Relaxed structures: NiSb2 with Ag on 2 of 8 Ni sites and In on 8 of 16 Sb sites

The cell and atoms relaxed within their starting symmetry. The learned potential PET-MAD chose the sites of any additives.

The crystal (AgIn4Ni3Sb4), relaxed in r2SCAN:
{"group": "P-1", "cell": {"a": 5.951, "b": 6.477, "c": 6.799, "alpha": 89.86, "beta": 88.92, "gamma": 89.95}, "sites": [["Ag", "1b", 0, 0, 0.5], ["In", "2i", 0.2386, 0.4287, 0.5056], ["In", "2i", 0.3145, 0.8314, 0.2249], ["Ni", "1a", 0, 0, 0], ["Ni", "2i", 0.4926, 0.5265, 0.804], ["Sb", "2i", 0.1827, 0.3516, 0.9964], ["Sb", "2i", 0.3113, 0.8757, 0.7573]]}
